Relaxed structures from a DFT study of Zr on Hf's site in free-standing monolayer 1T-HfS2

They can include metastable forms and reference structures, such as a clean host or a free molecule. Learned potentials proposed many of the starting structures, and made any amorphous part.

A slab (Hf35S72Zr), relaxed in HSE06:
108
Lattice="21.8967 0 0 -10.9484 18.9631 0 0 0 19" pbc="T T F"
S 1.839 1.061 8.069
S 5.476 1.054 8.071
S 9.123 1.053 8.065
S 12.772 1.053 8.063
S 16.42 1.053 8.065
S 20.06 1.061 8.067
S 0.001 4.216 8.07
S 3.651 4.216 8.071
S 7.298 4.213 8.066
S 10.948 4.213 8.062
S 14.598 4.214 8.062
S 18.247 4.216 8.067
S -1.824 7.376 8.068
S 1.825 7.375 8.069
S 5.473 7.375 8.065
S 9.123 7.374 8.061
S 12.773 7.375 8.061
S 16.423 7.376 8.064
S -3.648 10.536 8.067
S 0 10.535 8.067
S 3.648 10.535 8.065
S 7.298 10.534 8.063
S 10.949 10.536 8.064
S 14.599 10.536 8.065
S -5.474 13.696 8.068
S -1.825 13.696 8.066
S 1.824 13.695 8.065
S 5.473 13.695 8.064
S 9.123 13.693 8.067
S 12.775 13.694 8.07
S 10.949 16.841 8.068
S -7.298 16.857 8.072
S -3.649 16.856 8.068
S -0.001 16.856 8.065
S 3.648 16.856 8.064
S 7.299 16.855 8.067
Hf 3.654 0 9.507
Hf 7.3 0 9.502
Hf 10.948 0 9.497
Hf 14.596 0.001 9.497
Hf 18.243 0 9.5
Hf -1.825 3.162 9.503
Hf 1.825 3.164 9.504
Hf 5.474 3.162 9.503
Hf 9.124 3.161 9.496
Hf 12.772 3.161 9.495
Hf 16.421 3.162 9.496
Hf -3.65 6.321 9.498
Hf 0 6.323 9.502
Hf 3.65 6.322 9.501
Hf 7.299 6.321 9.496
Hf 10.948 6.321 9.493
Hf 14.597 6.322 9.495
Hf -5.474 9.481 9.498
Hf -1.825 9.482 9.501
Hf 1.825 9.482 9.5
Hf 5.474 9.481 9.497
Hf 9.124 9.48 9.494
Hf 12.773 9.481 9.495
Hf -7.297 12.64 9.501
Hf -3.649 12.642 9.499
Hf 0 12.642 9.498
Hf 3.649 12.641 9.497
Hf 7.298 12.64 9.496
Hf 10.948 12.64 9.5
Hf -9.121 15.797 9.506
Hf -5.473 15.803 9.5
Hf -1.825 15.802 9.499
Hf 1.823 15.802 9.497
Hf 5.471 15.802 9.496
Hf 9.118 15.799 9.504
Zr -10.947 18.959 9.496
S 0 2.12 10.936
S 3.651 2.109 10.937
S 7.302 2.108 10.933
S 10.949 2.108 10.928
S 14.596 2.108 10.928
S 18.245 2.108 10.932
S -1.826 5.272 10.933
S 1.826 5.272 10.936
S 5.477 5.27 10.932
S 9.125 5.268 10.927
S 12.772 5.268 10.927
S 16.421 5.268 10.929
S -3.65 8.429 10.932
S 0 8.43 10.934
S 3.65 8.43 10.932
S 7.3 8.428 10.928
S 10.948 8.427 10.927
S 14.597 8.427 10.929
S -5.473 11.587 10.932
S -1.824 11.589 10.932
S 1.825 11.59 10.932
S 5.474 11.588 10.929
S 9.122 11.586 10.929
S 12.773 11.586 10.931
S -7.295 14.746 10.935
S -3.648 14.749 10.933
S 0.001 14.749 10.931
S 3.649 14.749 10.93
S 7.294 14.746 10.931
S 10.948 14.746 10.934
S -9.114 17.903 10.939
S -5.47 17.908 10.937
S -1.823 17.909 10.932
S 1.824 17.909 10.929
S 5.47 17.908 10.93
S 9.111 17.903 10.935

A slab (Hf35S72Zr, charge -1, net moment 1 μB), relaxed in r2SCAN+rVV10:
108
Lattice="21.7999 0 0 -10.8999 18.8793 0 0 0 19" pbc="T T F"
S 19.964 1.059 8.048
S 12.716 1.05 8.058
S 1.839 1.062 8.056
S 5.455 1.051 8.055
S 9.086 1.051 8.062
S 16.347 1.052 8.065
S 0.001 4.197 8.061
S 3.638 4.198 8.057
S 7.269 4.197 8.064
S 10.901 4.196 8.06
S 14.534 4.196 8.065
S 18.164 4.198 8.059
S -1.816 7.343 8.061
S 1.818 7.343 8.056
S 5.453 7.343 8.062
S 9.084 7.342 8.06
S 12.717 7.342 8.065
S 16.349 7.343 8.06
S -3.633 10.489 8.062
S 0.001 10.489 8.058
S 3.635 10.489 8.062
S 7.267 10.488 8.059
S 10.901 10.488 8.065
S 14.533 10.488 8.06
S -5.449 13.635 8.061
S -1.815 13.636 8.057
S 1.819 13.636 8.062
S 5.451 13.635 8.057
S 9.085 13.631 8.065
S 12.718 13.632 8.059
S -7.265 16.781 8.061
S -3.632 16.783 8.056
S 0.002 16.783 8.061
S 3.634 16.782 8.057
S 7.268 16.782 8.063
S 10.899 16.759 8.051
Zr 0.001 -0.001 9.5
Hf 3.634 -0.001 9.498
Hf 7.265 0.002 9.499
Hf 10.9 0 9.499
Hf 14.535 -0.002 9.501
Hf 18.166 0 9.501
Hf -1.818 3.146 9.5
Hf 1.815 3.148 9.498
Hf 5.448 3.145 9.5
Hf 9.081 3.145 9.499
Hf 12.716 3.143 9.501
Hf 16.348 3.145 9.502
Hf -3.632 6.29 9.5
Hf 0.001 6.293 9.497
Hf 3.635 6.29 9.498
Hf 7.265 6.291 9.499
Hf 10.899 6.292 9.501
Hf 14.533 6.292 9.501
Hf -5.449 9.439 9.5
Hf -1.815 9.44 9.498
Hf 1.819 9.439 9.498
Hf 5.45 9.439 9.5
Hf 9.081 9.44 9.501
Hf 12.716 9.44 9.501
Hf -7.266 12.587 9.5
Hf -3.632 12.587 9.498
Hf 0.002 12.587 9.498
Hf 3.636 12.588 9.5
Hf 7.266 12.588 9.501
Hf 10.899 12.586 9.503
Hf -9.081 15.731 9.5
Hf -5.448 15.735 9.498
Hf -1.816 15.736 9.498
Hf 1.819 15.734 9.5
Hf 5.451 15.734 9.5
Hf 9.084 15.731 9.502
S 0.001 2.119 10.949
S 3.633 2.097 10.937
S 7.267 2.096 10.943
S 10.899 2.096 10.938
S 14.532 2.096 10.944
S 18.165 2.098 10.939
S -1.818 5.248 10.94
S 1.816 5.248 10.935
S 5.45 5.244 10.943
S 9.082 5.243 10.937
S 12.716 5.243 10.942
S 16.349 5.245 10.938
S -3.633 8.392 10.939
S -0.001 8.391 10.935
S 3.633 8.391 10.94
S 7.265 8.39 10.938
S 10.899 8.39 10.942
S 14.533 8.39 10.938
S -5.448 11.537 10.94
S -1.817 11.537 10.935
S 1.816 11.537 10.939
S 5.447 11.536 10.937
S 9.082 11.536 10.944
S 12.717 11.535 10.938
S -7.263 14.681 10.941
S -3.633 14.682 10.935
S 0 14.683 10.939
S 3.631 14.682 10.936
S 7.262 14.681 10.944
S 10.9 14.682 10.939
S -5.447 17.827 10.934
S -1.816 17.829 10.941
S 1.814 17.828 10.937
S 5.445 17.828 10.944
S 9.062 17.818 10.944
S -9.064 17.82 10.952

A slab (Hf35S72Zr, charge -2, net moment 2 μB), relaxed in r2SCAN+rVV10:
108
Lattice="21.7999 0 0 -10.8999 18.8793 0 0 0 19" pbc="T T F"
S 1.84 1.06 8.043
S 19.963 1.06 8.04
S -1.819 7.34 8.044
S 1.821 7.34 8.046
S 0 10.487 8.046
S 1.819 13.637 8.05
S 10.901 16.754 8.046
S 5.454 1.053 8.061
S 9.084 1.054 8.067
S 12.713 1.054 8.062
S 16.346 1.053 8.054
S 0.001 4.192 8.054
S 3.641 4.196 8.058
S 7.269 4.198 8.077
S 10.898 4.198 8.074
S 14.529 4.198 8.071
S 18.161 4.196 8.052
S 5.457 7.341 8.065
S 9.084 7.343 8.077
S 12.713 7.343 8.074
S 16.343 7.342 8.059
S -3.639 10.488 8.056
S 3.639 10.487 8.057
S 7.272 10.485 8.067
S 10.899 10.487 8.08
S 14.527 10.487 8.066
S -5.454 13.636 8.056
S -1.82 13.638 8.051
S 5.454 13.634 8.053
S 9.087 13.629 8.063
S 12.714 13.63 8.064
S -7.268 16.782 8.064
S -3.635 16.785 8.056
S -0.001 16.786 8.06
S 3.634 16.784 8.051
S 7.269 16.781 8.059
Zr 0 -0.001 9.499
Hf 3.627 -0.001 9.503
Hf 7.259 0.001 9.506
Hf 10.9 0 9.504
Hf 14.542 0.001 9.5
Hf 18.172 0.001 9.496
Hf -1.815 3.141 9.495
Hf 1.813 3.141 9.498
Hf 5.445 3.144 9.509
Hf 9.08 3.144 9.513
Hf 12.718 3.144 9.509
Hf 16.353 3.146 9.5
Hf -3.63 6.286 9.494
Hf 0 6.287 9.487
Hf 3.63 6.286 9.5
Hf 7.263 6.292 9.514
Hf 10.9 6.293 9.519
Hf 14.536 6.293 9.509
Hf -5.45 9.44 9.5
Hf -1.817 9.436 9.489
Hf 1.817 9.435 9.49
Hf 5.45 9.44 9.504
Hf 9.082 9.444 9.517
Hf 12.717 9.444 9.515
Hf -7.27 12.593 9.506
Hf -3.637 12.587 9.495
Hf 0 12.586 9.488
Hf 3.637 12.587 9.494
Hf 7.27 12.593 9.505
Hf 10.9 12.592 9.513
Hf -9.086 15.738 9.505
Hf -5.453 15.735 9.502
Hf -1.819 15.736 9.498
Hf 1.82 15.736 9.495
Hf 5.454 15.735 9.495
Hf 9.085 15.738 9.502
S 3.63 2.098 10.942
S 10.901 2.094 10.948
S 14.537 2.095 10.949
S 18.169 2.097 10.936
S -1.814 5.249 10.936
S 1.812 5.25 10.939
S 16.355 5.244 10.947
S -3.628 8.392 10.935
S -0.001 8.391 10.924
S 3.628 8.393 10.939
S 14.539 8.392 10.947
S -5.444 11.537 10.943
S -1.815 11.536 10.931
S 1.815 11.537 10.931
S 5.444 11.539 10.943
S -7.262 14.684 10.949
S -3.631 14.682 10.934
S 0.001 14.681 10.934
S 3.632 14.683 10.93
S 7.261 14.685 10.945
S 10.899 14.688 10.946
S -5.448 17.827 10.948
S -1.815 17.826 10.945
S 1.817 17.826 10.941
S 5.448 17.827 10.941
S -0.001 2.123 10.952
S 7.265 2.095 10.955
S 5.445 5.245 10.953
S 9.081 5.243 10.959
S 12.721 5.242 10.955
S 7.261 8.393 10.951
S 10.901 8.393 10.96
S 9.081 11.541 10.958
S 12.719 11.54 10.957
S -9.064 17.82 10.959
S 9.061 17.82 10.955

A slab (Hf35S72Zr, charge -2), relaxed in r2SCAN+rVV10:
108
Lattice="21.7999 0 0 -10.8999 18.8793 0 0 0 19" pbc="T T F"
S 1.839 1.061 8.049
S 19.965 1.056 8.033
S -1.819 7.343 8.046
S 1.821 7.342 8.039
S 0.001 10.489 8.048
S -1.818 13.637 8.048
S 5.455 1.05 8.052
S 9.085 1.054 8.068
S 12.715 1.052 8.058
S 16.347 1.052 8.061
S 0.002 4.192 8.05
S 3.642 4.196 8.055
S 7.272 4.197 8.072
S 10.9 4.198 8.073
S 14.531 4.197 8.069
S 18.161 4.195 8.053
S 5.458 7.344 8.063
S 9.086 7.344 8.069
S 12.714 7.345 8.076
S 16.344 7.344 8.053
S -3.638 10.489 8.057
S 3.641 10.489 8.06
S 7.272 10.487 8.07
S 10.901 10.488 8.082
S 14.527 10.487 8.07
S -5.454 13.635 8.063
S 1.821 13.637 8.056
S 5.455 13.634 8.054
S 9.087 13.628 8.072
S 12.715 13.63 8.062
S -7.267 16.779 8.065
S -3.635 16.783 8.06
S 0.001 16.785 8.062
S 3.635 16.782 8.058
S 7.27 16.779 8.065
S 10.898 16.753 8.055
Zr 0 -0.001 9.499
Hf 3.63 -0.002 9.501
Hf 7.262 0.002 9.505
Hf 10.9 0 9.505
Hf 14.539 -0.002 9.503
Hf 18.17 0.002 9.499
Hf 1.814 3.146 9.494
Hf 5.446 3.144 9.504
Hf 9.081 3.146 9.51
Hf 12.717 3.144 9.51
Hf 16.35 3.146 9.5
Hf 19.983 3.142 9.492
Hf -3.629 6.289 9.493
Hf 0.001 6.29 9.484
Hf 3.633 6.289 9.495
Hf 7.263 6.292 9.51
Hf 10.899 6.293 9.517
Hf 14.535 6.294 9.509
Hf -5.45 9.44 9.502
Hf -1.815 9.438 9.489
Hf 1.819 9.436 9.49
Hf 5.45 9.44 9.505
Hf 9.081 9.443 9.518
Hf 12.716 9.442 9.517
Hf -7.27 12.59 9.51
Hf -3.635 12.586 9.497
Hf 0.001 12.586 9.491
Hf 3.637 12.587 9.5
Hf 7.268 12.59 9.511
Hf 10.899 12.589 9.519
Hf -9.082 15.735 9.508
Hf -5.45 15.734 9.504
Hf -1.817 15.735 9.499
Hf 1.819 15.734 9.5
Hf 5.454 15.735 9.502
Hf 9.085 15.733 9.508
S 0.001 2.125 10.944
S 3.629 2.1 10.938
S 7.264 2.097 10.95
S 10.9 2.095 10.947
S 14.537 2.097 10.947
S 18.168 2.1 10.936
S -1.815 5.248 10.939
S 1.812 5.25 10.931
S 16.355 5.244 10.941
S -3.627 8.391 10.934
S -0.002 8.39 10.924
S 3.628 8.392 10.938
S 7.26 8.391 10.95
S 14.538 8.391 10.948
S -1.815 11.534 10.931
S 1.814 11.535 10.94
S 5.444 11.536 10.945
S -7.262 14.685 10.949
S -3.633 14.682 10.937
S 0 14.681 10.937
S 3.63 14.683 10.937
S -5.449 17.828 10.943
S 1.816 17.826 10.941
S 5.444 5.245 10.954
S 9.08 5.243 10.954
S 12.72 5.243 10.959
S 10.9 8.392 10.96
S -5.445 11.536 10.951
S 9.08 11.539 10.967
S 12.719 11.538 10.958
S 7.261 14.685 10.95
S 10.899 14.688 10.951
S -9.065 17.823 10.967
S -1.816 17.827 10.951
S 5.448 17.83 10.952
S 9.063 17.82 10.95

A slab (Hf35S72Zr, charge +1, net moment 1 μB), relaxed in HSE06:
108
Lattice="21.8967 0 0 -10.9484 18.9631 0 0 0 19" pbc="T T F"
S 1.61 0.279 7.922
S 5.478 7.362 7.918
S 3.643 10.539 7.921
S 7.311 10.537 7.918
S 11.513 17.433 7.922
S 9.121 1.045 8.005
S 12.786 1.058 8.048
S 7.267 4.186 7.987
S 10.948 4.204 8.004
S -1.861 7.354 8.007
S 1.791 7.357 7.971
S 9.126 7.373 7.969
S 12.781 7.38 8.002
S 16.424 7.36 8.044
S -3.661 10.529 8.006
S -0.026 10.537 7.952
S 14.603 10.542 8
S 10.956 10.576 7.985
S -5.449 13.693 8.037
S -1.831 13.7 8.004
S 1.81 13.718 7.955
S 5.471 13.733 7.972
S -3.634 16.836 8.039
S 0 16.869 8.011
S 3.647 16.898 8.01
S 5.415 1.002 8.054
S 16.456 1.053 8.118
S 3.535 4.164 8.068
S 14.617 4.202 8.067
S 18.265 4.183 8.117
S 9.109 13.818 8.064
S 12.788 13.774 8.052
S -7.178 16.788 8.109
S 0.029 4.152 8.157
S 7.364 16.862 8.154
S 20.123 1.024 8.288
Hf 5.468 3.149 9.434
Hf 9.116 3.16 9.435
Hf 7.311 6.313 9.402
Hf 10.946 6.323 9.418
Hf -0.063 6.402 9.432
Hf 3.692 6.391 9.359
Hf -1.838 9.506 9.427
Hf 1.816 9.5 9.354
Hf 5.47 9.484 9.353
Hf 9.136 9.475 9.402
Hf 12.77 9.489 9.432
Hf -7.267 12.609 9.442
Hf 0.006 12.638 9.399
Hf 3.628 12.64 9.355
Hf 7.259 12.571 9.358
Hf 10.955 12.653 9.431
Hf 1.797 15.801 9.432
Hf 5.372 15.816 9.432
Hf -3.604 18.952 9.446
Hf 10.956 0.004 9.462
Hf 14.576 0.018 9.518
Hf 12.757 3.17 9.473
Hf 14.581 6.33 9.47
Hf 18.221 6.33 9.514
Hf 16.423 9.473 9.457
Hf -3.625 12.623 9.452
Hf -5.38 15.749 9.532
Hf -1.796 15.791 9.455
Hf 18.206 0.02 9.598
Hf 16.397 3.175 9.551
Hf 20.034 3.185 9.599
Hf -8.97 15.777 9.573
Hf -7.199 18.844 9.574
Hf 1.815 3.444 9.734
Hf 8.874 15.669 9.728
Zr 21.857 0.024 9.914
S 3.594 2.061 10.846
S 5.461 5.283 10.823
S 3.656 8.448 10.805
S 7.283 8.438 10.801
S 0.023 8.461 10.849
S 1.842 11.577 10.811
S 5.46 11.572 10.805
S 9.104 11.593 10.822
S 10.96 14.821 10.842
S 7.277 2.11 10.873
S 10.923 2.114 10.886
S 9.105 5.277 10.853
S 12.745 5.285 10.887
S 16.401 5.295 10.948
S 10.931 8.441 10.852
S 14.58 8.448 10.883
S -3.643 8.457 10.902
S -5.467 11.583 10.888
S -1.791 11.576 10.875
S 12.76 11.607 10.87
S -3.567 14.7 10.93
S 0.028 14.724 10.878
S 3.634 14.712 10.852
S -1.816 17.905 10.892
S 1.804 17.889 10.906
S 14.564 2.113 10.951
S 18.221 2.122 11.028
S -1.814 5.333 10.95
S 1.848 5.446 10.993
S 7.158 14.64 10.991
S -7.231 14.703 10.963
S -5.401 17.873 10.965
S 5.425 17.867 10.951
S 0.058 2.206 11.082
S -9.015 17.847 11.076
S 9.068 17.808 11.079

A slab (Hf35S72Zr, net moment 2 μB), relaxed in HSE06:
108
Lattice="21.8967 0 0 -10.9484 18.9631 0 0 0 19" pbc="T T F"
S 1.612 0.278 7.919
S 5.48 7.367 7.943
S 7.308 10.534 7.944
S 11.515 17.431 7.919
S 9.121 1.045 8.012
S 7.268 4.192 7.999
S 10.947 4.206 8.015
S -1.852 7.359 8.024
S 1.8 7.366 7.995
S 9.123 7.375 7.985
S 12.78 7.38 8.015
S -3.655 10.527 8.028
S -0.018 10.535 7.986
S 3.646 10.537 7.96
S 14.604 10.542 8.013
S 10.952 10.573 8
S -5.445 13.69 8.049
S -1.824 13.695 8.024
S 1.816 13.711 7.986
S 5.469 13.721 7.996
S -3.63 16.833 8.049
S 0.005 16.865 8.027
S 3.649 16.887 8.024
S 5.417 1.004 8.058
S 12.787 1.056 8.053
S 16.455 1.051 8.119
S 3.544 4.175 8.074
S 14.617 4.203 8.073
S 18.266 4.187 8.119
S 16.427 7.362 8.054
S 9.104 13.806 8.075
S 12.787 13.771 8.059
S -7.176 16.786 8.116
S 0.029 4.16 8.161
S 7.359 16.857 8.161
S 20.118 1.027 8.279
Hf 5.463 3.16 9.441
Hf 9.112 3.165 9.446
Hf 7.3 6.322 9.421
Hf 10.938 6.327 9.433
Hf 3.691 6.401 9.397
Hf 1.824 9.5 9.4
Hf 5.469 9.484 9.395
Hf 9.123 9.48 9.422
Hf 12.764 9.49 9.447
Hf 0.012 12.635 9.433
Hf 3.633 12.633 9.4
Hf 7.25 12.565 9.398
Hf 10.943 12.652 9.443
Hf 10.956 0.005 9.472
Hf 14.58 0.011 9.526
Hf 12.758 3.17 9.48
Hf 14.582 6.329 9.48
Hf 18.229 6.331 9.526
Hf -0.051 6.406 9.454
Hf -1.83 9.503 9.457
Hf 16.422 9.473 9.473
Hf -7.272 12.61 9.455
Hf -3.622 12.621 9.472
Hf -5.38 15.749 9.538
Hf -1.793 15.789 9.472
Hf 1.803 15.796 9.456
Hf 5.375 15.804 9.454
Hf -3.607 18.956 9.454
Hf 18.206 0.014 9.6
Hf 16.402 3.172 9.556
Hf 20.039 3.19 9.6
Hf -8.973 15.775 9.578
Hf -7.199 18.847 9.579
Hf 1.822 3.449 9.729
Hf 8.872 15.661 9.728
Zr 21.846 0.03 9.901
S 7.284 8.436 10.837
S 3.59 2.064 10.853
S 7.275 2.112 10.882
S 10.922 2.115 10.895
S 5.461 5.279 10.854
S 9.103 5.277 10.87
S 12.745 5.284 10.899
S 10.93 8.441 10.87
S 14.577 8.447 10.896
S -3.648 8.454 10.922
S 0.015 8.458 10.885
S 3.652 8.45 10.854
S -5.471 11.585 10.906
S -1.798 11.577 10.905
S 1.836 11.582 10.861
S 5.456 11.575 10.854
S 9.107 11.595 10.855
S 12.757 11.607 10.883
S -3.572 14.705 10.944
S 0.023 14.731 10.905
S 3.63 14.721 10.885
S 10.957 14.823 10.853
S -1.819 17.909 10.905
S 1.803 17.896 10.921
S 14.564 2.113 10.956
S 18.22 2.123 11.03
S -1.817 5.329 10.966
S 16.4 5.294 10.957
S 1.842 5.436 11.017
S -7.235 14.707 10.976
S 7.161 14.65 11.018
S -5.405 17.875 10.975
S 5.425 17.872 10.966
S 0.056 2.205 11.081
S 9.068 17.813 11.08
S -9.024 17.852 11.072

A slab (Hf35S72Zr, charge +2), relaxed in rev-vdW-DF2:
108
Lattice="21.7761 0 0 -10.888 18.8586 0 0 0 19" pbc="T T F"
S 1.784 7.297 7.911
S 5.46 7.309 7.885
S -0.029 10.474 7.883
S 3.634 10.474 7.851
S 7.287 10.474 7.884
S -1.831 13.63 7.94
S 1.803 13.648 7.884
S 5.459 13.665 7.91
S 1.59 0.316 7.991
S 9.063 1.045 7.986
S 12.718 1.06 8.02
S 7.227 4.156 7.978
S 10.886 4.182 7.997
S -1.859 7.298 7.964
S 9.081 7.329 7.954
S 12.709 7.339 7.995
S 16.329 7.314 8.017
S -3.649 10.468 7.953
S 10.901 10.522 7.975
S 14.514 10.488 7.981
S -5.432 13.63 8.011
S -3.63 16.749 8.014
S -0.002 16.785 7.956
S 3.637 16.82 7.966
S 11.41 17.328 7.989
S 5.365 0.994 8.057
S 16.374 1.053 8.112
S 0.026 4.095 8.141
S 3.515 4.111 8.054
S 14.539 4.177 8.055
S 18.164 4.151 8.112
S 12.709 13.716 8.052
S 9.084 13.759 8.052
S -7.156 16.706 8.122
S 7.354 16.788 8.141
S 20.026 1.012 8.315
Hf 3.67 6.342 9.32
Hf 1.807 9.443 9.292
Hf 5.44 9.431 9.316
Hf 7.229 12.508 9.318
Hf 0.008 12.568 9.335
Hf 3.613 12.572 9.293
Hf 10.897 0.005 9.44
Hf 9.065 3.143 9.441
Hf 7.272 6.277 9.402
Hf 10.886 6.287 9.423
Hf -0.063 6.359 9.39
Hf 9.088 9.422 9.4
Hf 12.699 9.437 9.437
Hf 16.332 9.419 9.436
Hf -1.829 9.455 9.377
Hf -7.226 12.54 9.432
Hf -3.609 12.56 9.414
Hf 10.895 12.581 9.447
Hf -1.794 15.705 9.416
Hf 1.785 15.716 9.379
Hf 5.349 15.734 9.39
Hf -3.586 18.847 9.437
Hf 14.498 0.021 9.508
Hf 5.44 3.132 9.451
Hf 12.685 3.154 9.473
Hf 14.499 6.296 9.471
Hf 18.119 6.293 9.506
Hf -5.367 15.672 9.54
Hf 18.104 0.025 9.617
Hf 16.305 3.159 9.563
Hf 19.919 3.168 9.619
Hf -8.939 15.689 9.612
Hf -7.169 18.756 9.615
Hf 1.802 3.4 9.74
Hf 8.844 15.596 9.739
Zr 21.733 0.025 10.015
S 5.419 5.266 10.833
S 0.028 8.417 10.814
S 3.627 8.405 10.77
S 7.228 8.4 10.803
S -1.769 11.511 10.833
S 1.832 11.514 10.763
S 5.423 11.515 10.769
S 9.037 11.533 10.831
S 0.035 14.634 10.834
S 3.613 14.626 10.815
S 3.584 2.06 10.902
S 7.242 2.092 10.89
S 10.862 2.092 10.898
S 9.051 5.249 10.869
S 12.674 5.256 10.907
S -3.612 8.424 10.884
S 10.868 8.397 10.867
S 14.507 8.407 10.894
S -5.427 11.523 10.882
S 12.697 11.542 10.886
S -3.531 14.61 10.919
S 10.896 14.724 10.899
S -1.804 17.796 10.886
S 1.788 17.775 10.887
S 14.476 2.095 10.962
S -1.8 5.326 10.957
S 16.312 5.276 10.961
S 1.837 5.421 10.975
S -7.18 14.613 10.984
S 7.111 14.555 10.974
S -5.357 17.769 10.987
S 5.378 17.754 10.957
S 18.108 2.117 11.064
S 0.043 2.224 11.144
S -8.959 17.744 11.149
S 8.984 17.708 11.141

A slab (Hf35S72Zr), relaxed in rev-vdW-DF2:
108
Lattice="21.7761 0 0 -10.888 18.8586 0 0 0 19" pbc="T T F"
S 1.829 1.056 8.048
S 19.946 1.056 8.047
S -1.815 7.335 8.049
S 1.816 7.335 8.05
S -3.63 10.477 8.049
S 0 10.477 8.049
S 10.888 16.746 8.049
S 5.448 1.049 8.054
S 9.074 1.049 8.055
S 12.701 1.049 8.055
S 16.328 1.049 8.053
S 0.001 4.191 8.051
S 3.633 4.192 8.053
S 7.26 4.191 8.055
S 10.888 4.191 8.055
S 14.516 4.191 8.054
S 18.144 4.192 8.051
S 5.446 7.334 8.053
S 9.074 7.333 8.055
S 12.702 7.334 8.054
S 16.33 7.334 8.051
S 3.63 10.477 8.051
S 7.259 10.476 8.053
S 10.888 10.477 8.054
S 14.516 10.477 8.052
S -5.444 13.619 8.05
S -1.815 13.621 8.05
S 1.815 13.621 8.051
S 5.444 13.619 8.051
S 9.074 13.617 8.053
S 12.703 13.617 8.053
S -7.258 16.763 8.051
S -3.628 16.764 8.052
S 0 16.764 8.053
S 3.628 16.764 8.052
S 7.258 16.762 8.052
Hf 3.632 0 9.501
Hf 7.26 0.001 9.503
Hf 10.888 0 9.504
Hf 14.516 0.001 9.503
Hf 18.143 0 9.501
Hf -1.816 3.145 9.501
Hf 1.816 3.145 9.501
Hf 5.445 3.144 9.505
Hf 9.073 3.144 9.505
Hf 12.702 3.143 9.504
Hf 16.331 3.145 9.502
Hf -3.629 6.287 9.498
Hf 0 6.287 9.497
Hf 3.629 6.287 9.501
Hf 7.259 6.286 9.503
Hf 10.888 6.286 9.504
Hf 14.517 6.287 9.502
Hf -5.444 9.429 9.499
Hf -1.815 9.43 9.497
Hf 1.814 9.43 9.498
Hf 5.444 9.429 9.501
Hf 9.073 9.428 9.503
Hf 12.703 9.429 9.502
Hf -7.257 12.571 9.501
Hf -3.629 12.572 9.498
Hf 0 12.572 9.498
Hf 3.629 12.572 9.499
Hf 7.258 12.571 9.5
Hf 10.888 12.571 9.504
Hf -9.072 15.711 9.502
Hf -5.443 15.715 9.498
Hf -1.814 15.715 9.501
Hf 1.814 15.715 9.5
Hf 5.441 15.715 9.498
Hf 9.07 15.712 9.503
Zr 10.887 18.856 9.498
S 18.146 2.096 10.949
S -1.815 5.242 10.947
S 1.814 5.242 10.948
S 16.333 5.24 10.949
S -3.629 8.382 10.947
S 0 8.382 10.946
S 3.628 8.383 10.949
S 14.519 8.382 10.95
S -5.442 11.524 10.948
S -1.814 11.524 10.947
S 1.814 11.525 10.947
S 5.443 11.525 10.949
S -7.255 14.666 10.949
S -3.629 14.667 10.948
S 0 14.667 10.949
S 3.629 14.667 10.948
S 7.255 14.666 10.949
S -5.442 17.809 10.95
S 0 2.111 10.951
S 3.629 2.096 10.951
S 7.259 2.095 10.953
S 10.889 2.095 10.953
S 14.518 2.096 10.952
S 5.443 5.24 10.951
S 9.073 5.239 10.953
S 12.703 5.239 10.952
S 7.258 8.382 10.951
S 10.888 8.382 10.951
S 9.072 11.524 10.951
S 12.704 11.524 10.951
S 10.889 14.667 10.951
S -9.06 17.804 10.952
S -1.814 17.809 10.951
S 1.814 17.81 10.951
S 5.442 17.809 10.95
S 9.06 17.803 10.953
